Relaxed structures: Fd-3m La2Zr2O7(110) on Pm-3m SrTiO3(110)

1 cell of La2Zr2O7(110) on 4 of SrTiO3(110), with [1-10] along [001]; the film is strained by +2.3% and +2.3% in the plane and −1.4% along its normal. The learned potential PET-MAD placed the film on the substrate, for up to three pairs of terminations. DFT then relaxed up to 6 Å on each side of the interface, with the rest of the substrate held and the rest of the film rigid, and the same atoms of each slab alone.

The strained slab of Fd-3m La2Zr2O7(110) alone (20 La, 70 O and 20 Zr atoms), relaxed in r2SCAN+rVV10:
110
Lattice="7.804 0 0 0 11.0365 0 0 0 33.6" pbc="T T F"
O 2.566 6.851 7.251
O 5.955 6.972 7.279
La 0.075 8.365 7.495
Zr 4.153 8.019 7.567
O 2.722 9.582 7.81
O 5.768 9.609 7.784
La 2.231 5.472 9.23
O 0.285 10.111 9.208
O 0.296 3.943 9.292
La 6.173 5.44 9.289
O 0.279 6.997 9.268
O 4.186 0.607 9.43
O 4.195 4.249 9.37
O 4.199 7.322 9.383
Zr 2.322 10.754 9.403
Zr 6.048 10.791 9.421
O 1.846 1.338 10.658
O 6.542 1.346 10.664
O 2.553 9.524 10.926
O 5.824 9.532 10.922
La 4.166 2.675 10.996
Zr 0.3 2.786 11.02
La 0.305 8.112 11.252
Zr 4.195 8.108 11.277
O 1.903 4.053 11.53
O 6.495 4.07 11.517
O 2.574 6.847 11.513
O 5.813 6.846 11.514
O 0.292 6.319 13.049
O 4.195 1.29 13.053
O 0.293 1.802 13.053
O 4.195 4.584 13.058
Zr 6.145 5.449 13.053
Zr 2.243 5.452 13.053
O 4.192 9.101 13.052
O 0.292 9.614 13.053
La 2.243 10.971 13.053
La 6.145 10.968 13.054
O 1.899 4.064 14.61
O 6.489 4.064 14.609
O 2.586 6.838 14.611
O 5.802 6.84 14.608
Zr 0.294 2.692 14.932
La 4.194 2.692 14.933
La 0.292 8.21 14.931
Zr 4.193 8.21 14.932
O 1.899 1.319 15.256
O 6.493 1.316 15.255
O 2.584 9.585 15.252
O 5.801 9.583 15.255
O 4.194 0.8 16.807
O 0.29 3.583 16.81
O 4.194 4.095 16.811
La 2.243 5.45 16.812
La 6.145 5.453 16.811
O 0.293 6.808 16.811
O 4.195 7.32 16.811
O 0.293 10.102 16.816
Zr 2.244 10.968 16.811
Zr 6.145 10.97 16.811
O 1.9 1.322 18.365
O 6.488 1.32 18.369
O 2.587 9.583 18.367
O 5.801 9.582 18.368
Zr 0.291 2.692 18.69
La 4.194 2.692 18.689
La 0.292 8.21 18.69
Zr 4.196 8.211 18.69
O 1.899 4.065 19.013
O 6.486 4.066 19.01
O 2.591 6.834 19.013
O 5.801 6.838 19.014
O 4.195 1.29 20.569
O 0.293 1.802 20.569
O 4.195 4.584 20.573
Zr 6.145 5.449 20.569
Zr 2.243 5.452 20.569
O 0.292 6.319 20.565
O 4.192 9.101 20.568
O 0.292 9.614 20.568
La 2.243 10.971 20.569
La 6.145 10.968 20.57
O 1.885 4.063 22.087
O 6.502 4.065 22.088
O 2.566 6.854 22.106
O 5.819 6.855 22.101
Zr 4.192 8.104 22.341
La 0.287 8.107 22.354
La 4.193 2.677 22.637
Zr 0.292 2.796 22.609
O 2.565 9.534 22.685
O 5.823 9.533 22.686
O 1.841 1.341 22.973
O 6.546 1.339 22.97
O 4.194 0.593 24.199
O 4.192 4.271 24.223
O 4.201 7.323 24.239
Zr 2.332 10.764 24.206
Zr 6.056 10.765 24.206
O 0.291 3.944 24.34
La 2.224 5.469 24.384
La 6.161 5.472 24.384
O 0.29 7.027 24.352
O 0.294 10.091 24.401
O 2.658 9.59 25.825
O 5.723 9.586 25.821
Zr 4.199 8.038 26.049
La 0.312 8.374 26.117
O 2.474 6.932 26.35
O 5.899 6.918 26.363
